Relaxed surfaces of Ni5Pt2 (C2/m)

Miller indices refer to the conventional cell with roughly a = 8.1 Å, b = 3.7 Å, c = 5.8 Å, beta = 98.7°. A slab's termination, or an adsorbate's site, needn't be the most stable one. Unless it was free, the lattice is the bulk crystal's, which may come from another functional.

A (31-1) slab (25 Ni and 10 Pt atoms, net moment 25.2 μB), relaxed in r2SCAN:
35
Lattice="6.7676 0 0 -3.3802 5.9365 0 0 0 22.7193" pbc="T T F"
Pt -1.394 4.287 7.116
Ni 2.424 0.88 7.177
Pt 4.831 1.648 7.177
Ni 0.521 2.579 7.16
Ni 2.853 3.383 7.207
Ni 1.009 5.066 7.211
Ni 3.367 5.916 7.182
Pt 0.973 1.194 9.22
Ni -1.003 2.837 9.249
Ni 1.407 3.709 9.225
Ni -0.46 5.428 9.224
Ni 5.237 0.27 9.279
Ni 3.381 1.982 9.286
Pt 3.799 4.497 9.309
Ni 3.774 0.624 11.33
Ni 1.927 2.338 11.314
Pt -0.029 4.041 11.302
Pt -0.586 1.412 11.417
Ni 4.225 3.115 11.406
Ni 2.378 4.829 11.389
Ni -1.998 5.695 11.36
Pt 2.353 0.956 13.41
Ni 2.771 3.471 13.433
Ni 0.916 5.183 13.44
Ni 6.612 0.025 13.495
Ni 4.745 1.744 13.494
Ni 0.387 2.616 13.47
Pt -1.588 4.259 13.5
Ni 5.144 0.387 15.508
Ni 3.3 2.07 15.512
Pt 1.321 3.805 15.542
Ni 3.729 4.573 15.542
Ni -0.595 5.474 15.537
Pt 0.779 1.166 15.603
Ni -1.136 2.874 15.559

A (112) slab (25 Ni and 10 Pt atoms, net moment 25.3 μB), relaxed in r2SCAN:
35
Lattice="4.4303 0 0 -2.1714 9.0649 0 0 0 22.7282" pbc="T T F"
Pt 3.777 1.249 7.115
Ni 1.521 2.632 7.167
Pt -0.684 3.957 7.177
Ni 1.534 5.239 7.226
Ni -0.684 6.48 7.199
Ni 1.603 7.731 7.212
Ni -0.657 9.017 7.153
Ni 2.205 3.9 9.235
Ni 2.26 6.429 9.229
Pt 0.072 7.722 9.236
Ni -0.002 0.007 9.254
Pt 2.192 1.35 9.306
Ni -0.001 2.634 9.286
Ni 0.079 5.162 9.268
Ni 0.66 1.306 11.329
Ni 0.746 3.812 11.289
Pt 2.989 5.106 11.325
Ni 2.892 0.047 11.44
Ni 2.977 2.554 11.399
Ni 0.733 6.462 11.364
Pt -1.523 7.819 11.403
Ni 3.638 1.225 13.442
Pt 1.446 2.509 13.422
Ni -0.791 3.853 13.474
Pt 1.394 5.202 13.492
Ni -0.794 6.495 13.5
Ni 1.387 7.763 13.46
Ni -0.739 9.024 13.493
Ni -0.137 5.194 15.516
Ni 2.151 6.445 15.53
Ni -0.068 7.686 15.502
Ni 2.117 1.227 15.561
Pt -0.139 2.611 15.613
Ni 2.123 3.907 15.575
Pt 2.151 8.967 15.551

A (111) slab (20 Ni and 8 Pt atoms, net moment 20.1 μB), relaxed in r2SCAN:
28
Lattice="4.4303 0 0 0.7331 6.7955 0 0 0 25.0702" pbc="T T F"
Ni 3.674 5.447 7.355
Ni 1.496 4.309 7.68
Pt 3.713 3.097 7.959
Ni 1.504 1.862 8.33
Pt 3.786 0.556 8.623
Ni 2.241 6.149 9.116
Ni 4.511 4.911 9.577
Ni 2.203 3.694 9.943
Ni 4.433 2.497 10.378
Pt 2.201 1.268 10.751
Ni 0.742 6.775 11.105
Pt 2.993 5.486 11.525
Ni 0.743 4.256 11.903
Ni 2.967 3.086 12.37
Ni 0.671 1.885 12.7
Ni 2.895 0.714 13.167
Pt 1.377 6.28 13.545
Ni 3.629 4.991 13.965
Pt 1.437 3.702 14.32
Ni 3.635 2.474 14.692
Ni 1.435 1.276 15.127
Ni 3.557 0.06 15.494
Ni 2.129 5.617 15.955
Pt 4.282 4.415 16.447
Ni 2.134 3.109 16.74
Pt 4.355 1.874 17.112
Ni 2.141 0.661 17.39
Ni 0.697 6.32 17.715

A (001) slab (20 Ni and 8 Pt atoms, net moment 20.1 μB), relaxed in r2SCAN:
28
Lattice="4.4303 0 0 -1.3787 6.6908 0 0 0 25.6107" pbc="T T F"
Ni 4.356 0.031 7.396
Pt 2.153 1.005 8.001
Pt -0.721 4.366 8.027
Ni -0.027 2.055 8.799
Ni 1.498 5.345 8.766
Ni 2.184 3.03 9.51
Ni -0.72 6.372 9.568
Ni 2.985 0.675 10.364
Ni 0.077 3.982 10.362
Ni 0.748 1.681 11.113
Ni 2.256 5.031 11.09
Pt 2.975 2.688 11.924
Pt 0.081 6.024 11.927
Ni 3.64 0.363 12.805
Ni 0.731 3.706 12.805
Pt 1.395 1.381 13.687
Pt 2.911 4.736 13.684
Ni 3.623 2.388 14.498
Ni 0.736 5.728 14.52
Ni 4.294 0.087 15.249
Ni 1.386 3.394 15.247
Ni -0.719 4.388 16.042
Ni 2.186 1.038 16.1
Ni -0.032 2.013 16.812
Ni 1.494 5.415 16.845
Pt 2.217 3.064 17.609
Pt -0.718 6.393 17.584
Ni 0.015 4.037 18.214
